Relaxed point defects in IrO3 (R-3c)

Each is one defect in a periodic cell, named by the atoms that it adds and removes. Nearby atoms may have rearranged, and its site needn't be the most stable one. Unless it was free, the lattice is the bulk crystal's, which may come from another functional.

One O vacancy (Ir16O47), relaxed in r2SCAN:
63
Lattice="4.8085 8.3286 0 4.8085 -8.3286 0 0 5.5524 -8.501" pbc="T T T"
O 3.245 0.013 -7.451
O 3.261 2.704 -7.47
O 5.575 -1.408 -7.416
O 5.639 1.335 -7.439
O 7.966 2.775 -7.438
O 0.844 4.23 -7.428
O 5.64 4.206 -7.442
O 3.197 5.47 -7.43
O 8.046 5.5 -7.436
O 5.552 6.929 -7.423
O 3.236 8.369 -7.443
O 5.646 9.681 -7.424
Ir 2.472 4.05 -6.486
Ir 4.806 0 -6.38
Ir 7.215 4.162 -6.372
Ir 4.805 8.332 -6.379
O 3.988 -1.364 -5.316
O 6.374 -0.115 -5.308
O 4.052 1.382 -5.316
O 6.387 2.817 -5.313
O 1.566 2.891 -5.318
O 3.973 4.109 -5.343
O 8.797 4.14 -5.311
O 6.459 5.552 -5.313
O 3.973 6.995 -5.284
O 6.387 8.288 -5.313
O 4.052 9.723 -5.311
Ir 2.406 -1.386 -4.254
Ir 4.806 -5.552 -4.247
Ir 4.805 2.772 -4.248
Ir 7.281 -1.273 -4.14
O 5.575 -4.144 -3.211
O 3.237 -2.724 -3.19
O 5.653 -1.454 -3.199
O 3.158 0.001 -3.188
O 8.069 0.072 -3.156
O 0.831 1.441 -3.187
O 5.646 1.423 -3.202
O 3.236 2.736 -3.183
O 8.054 2.763 -3.176
O 5.552 4.176 -3.203
O 3.197 5.635 -3.196
O 5.64 6.899 -3.184
Ir 4.806 -2.785 -2.121
Ir 2.408 1.389 -2.119
Ir 7.205 1.419 -2.107
Ir 4.823 5.551 -2.119
O 3.985 -4.139 -1.097
O 6.381 -2.812 -1.056
O 4.059 -1.386 -1.057
O 1.573 0.036 -1.069
O 6.399 0.045 -1.072
O 3.976 1.343 -1.051
O 1.648 2.776 -1.063
O 6.421 2.776 -1.063
O 3.976 4.209 -1.074
O 6.399 5.507 -1.053
O 4.059 6.938 -1.068
O 8.794 1.362 -1.029
Ir 4.806 -8.32 -0.004
Ir 4.823 0.001 -0.006
Ir 7.205 4.133 -0.018
Ir 2.408 4.163 -0.006
